Relaxed structures: Os on CdTe(001)

The contact is strained to fit the semiconductor's face, in one or more orientations, and the learned potential PET-MAD chose the terminations. DFT then relaxed each cell, with the semiconductor's middle held.

A periodic cell with two interfaces (Cd36Os112Te41), relaxed in r2SCAN:
189
Lattice="4.6391 9.2781 0 -9.2781 4.6391 0 1.9847 -3.606 39.4004" pbc="T T T"
Cd -2.32 2.32 0
Cd -6.959 6.959 0
Cd -2.32 6.959 0
Cd 2.319 6.959 0
Cd -2.32 11.598 0
Te -6.959 4.639 1.64
Te -2.32 4.639 1.64
Te 2.32 4.639 1.64
Te -2.32 9.278 1.64
Te 2.319 9.278 1.64
Cd 0 0 3.28
Cd -4.639 4.639 3.28
Cd 0 4.639 3.28
Cd -4.639 9.278 3.28
Cd 0 9.278 3.28
Te -4.639 2.32 4.92
Te 0 2.32 4.92
Te -4.639 6.959 4.92
Te 0 6.959 4.92
Te -4.639 11.598 4.92
Cd -6.988 7.157 6.631
Cd -2.335 2.24 6.711
Cd -2.201 6.965 6.679
Cd 2.231 6.99 6.696
Cd -2.34 11.553 6.665
Cd -0.259 -0.033 6.958
Cd -4.663 4.712 7.02
Te -2.251 4.609 8.335
Te 2.124 4.715 8.3
Te -1.99 9.283 8.309
Te -7.092 4.691 8.353
Te 2.133 9.321 8.673
Cd -4.581 9.064 9.29
Te -4.891 6.874 11.021
Cd -2.338 1.669 11.243
Cd -1.46 8.88 11.221
Cd 2.099 7.899 11.339
Te -5.715 2.842 11.376
Cd -3.108 4.462 11.375
Te 0.003 5.736 11.376
Te 1.079 2.065 11.689
Te -4.645 10.883 11.662
Os 0.761 4.196 13.43
Os -6.175 7.634 13.369
Os -0.38 10.55 13.448
Os -2.73 11.743 13.448
Os -1.551 5.383 13.505
Os -3.839 6.504 13.453
Os 4.198 8.263 13.464
Os 1.891 9.442 13.534
Os -0.524 1.663 13.742
Os -2.79 2.878 13.737
Os -5.151 3.98 13.729
Os -7.48 5.139 13.73
Os 2.981 5.712 13.72
Os 0.665 6.902 13.728
Os -3.966 9.203 13.74
Os -1.649 8.09 13.757
Os 1.395 2.539 15.406
Os -0.928 3.701 15.406
Os -3.282 4.823 15.422
Os -5.568 6.029 15.368
Os 2.546 7.754 15.433
Os -2.091 10.099 15.4
Os -4.428 11.235 15.415
Os 0.208 8.872 15.457
Os -4.494 2.379 15.742
Os -5.645 8.787 15.737
Os 0.152 0.083 15.765
Os -2.19 1.224 15.818
Os -6.827 3.526 15.781
Os 1.3 5.265 15.766
Os -0.997 6.471 15.78
Os -3.333 7.593 15.777
Os 2 0.867 17.534
Os -0.311 2.04 17.534
Os -2.646 3.198 17.547
Os -4.953 4.365 17.527
Os 3.154 6.08 17.538
Os 0.846 7.252 17.546
Os -1.482 8.404 17.545
Os -3.805 9.572 17.525
Os -5.061 7.047 17.844
Os 1.902 3.573 17.851
Os -0.424 4.729 17.862
Os -2.734 5.893 17.86
Os 5.376 7.633 17.855
Os 3.056 8.79 17.864
Os 0.736 9.952 17.875
Os -1.586 11.098 17.854
Os 0.284 0.346 19.589
Os -2.03 1.509 19.59
Os -4.355 2.666 19.589
Os -6.673 3.828 19.581
Os 3.764 4.401 19.589
Os 1.446 5.565 19.593
Os -0.871 6.727 19.604
Os -3.195 7.881 19.581
Os 2.508 1.897 19.944
Os 0.197 3.071 19.942
Os -2.122 4.221 19.95
Os -4.446 5.386 19.936
Os -3.286 10.598 19.933
Os 3.67 7.116 19.952
Os 1.362 8.294 19.952
Os -0.967 9.431 19.952
Os 0.897 -1.325 21.674
Os -1.427 -0.174 21.689
Os -3.736 1.002 21.694
Os -6.063 2.146 21.67
Os 2.059 3.902 21.686
Os -0.257 5.054 21.694
Os -2.576 6.217 21.682
Os -4.896 7.376 21.674
Os 0.8 1.374 21.999
Os -1.526 2.523 21.994
Os -3.848 3.683 21.998
Os -6.171 4.842 21.98
Os 4.276 5.433 22.002
Os 1.962 6.6 22.01
Os -0.356 7.748 22.014
Os -2.678 8.907 21.991
Os 2.676 2.228 23.709
Os -1.978 4.508 23.726
Os -4.341 5.609 23.732
Os -0.821 9.733 23.742
Os -3.154 10.854 23.746
Os 0.301 3.291 23.772
Os 3.816 7.423 23.763
Os 1.487 8.524 23.818
Os 1.412 -0.294 24.089
Os -0.898 0.901 24.142
Os -5.539 3.232 24.097
Os 2.598 4.957 24.145
Os -2.045 7.26 24.121
Os -4.371 8.411 24.116
Os -3.227 2.018 24.152
Os 0.283 6.124 24.173
Os 0.999 1.731 25.815
Os -1.344 2.908 25.841
Os -3.668 4.044 25.806
Os -5.982 5.236 25.776
Os 4.468 5.781 25.821
Os -2.502 9.267 25.794
Os 2.152 6.933 25.894
Os -0.188 8.14 25.882
Os -7.259 2.703 26.029
Os -3.724 6.699 26.044
Os -0.236 -0.774 26.104
Os -2.625 0.397 26.125
Os -4.949 1.559 26.062
Os 3.211 3.257 26.051
Os 0.912 4.394 26.077
Os -1.475 5.592 26.067
Te -5.51 3.642 27.826
Te -4.081 8.529 27.848
Te -0.674 1.266 27.863
Te 0.308 6.146 27.918
Te 3.795 6.939 28.091
Te 0.293 9.457 28.17
Cd -2.434 4.325 28.335
Cd 1.899 3.065 28.4
Te -2.64 3.065 30.883
Te 1.993 7.927 31.049
Te 1.945 -1.257 31.054
Te 1.982 3.594 31.196
Te -2.554 7.732 31.21
Cd -2.472 10.223 32.282
Cd 1.836 1.128 32.432
Cd -4.765 3.417 32.638
Cd -0.575 3.554 32.645
Cd -0.112 7.88 32.74
Cd -0.589 -1.313 32.764
Cd 4.423 3.351 32.767
Te -4.974 1.033 34.48
Te -0.335 1.033 34.48
Te -4.974 5.672 34.48
Te -0.335 5.672 34.48
Te 4.304 5.672 34.48
Cd -2.654 1.033 36.12
Cd 1.985 1.033 36.12
Cd -2.654 5.672 36.12
Cd 1.985 5.672 36.12
Cd -2.654 10.311 36.12
Te 1.985 -1.287 37.76
Te -2.654 3.353 37.76
Te 1.985 3.353 37.76
Te -2.654 7.992 37.76
Te 1.985 7.992 37.76
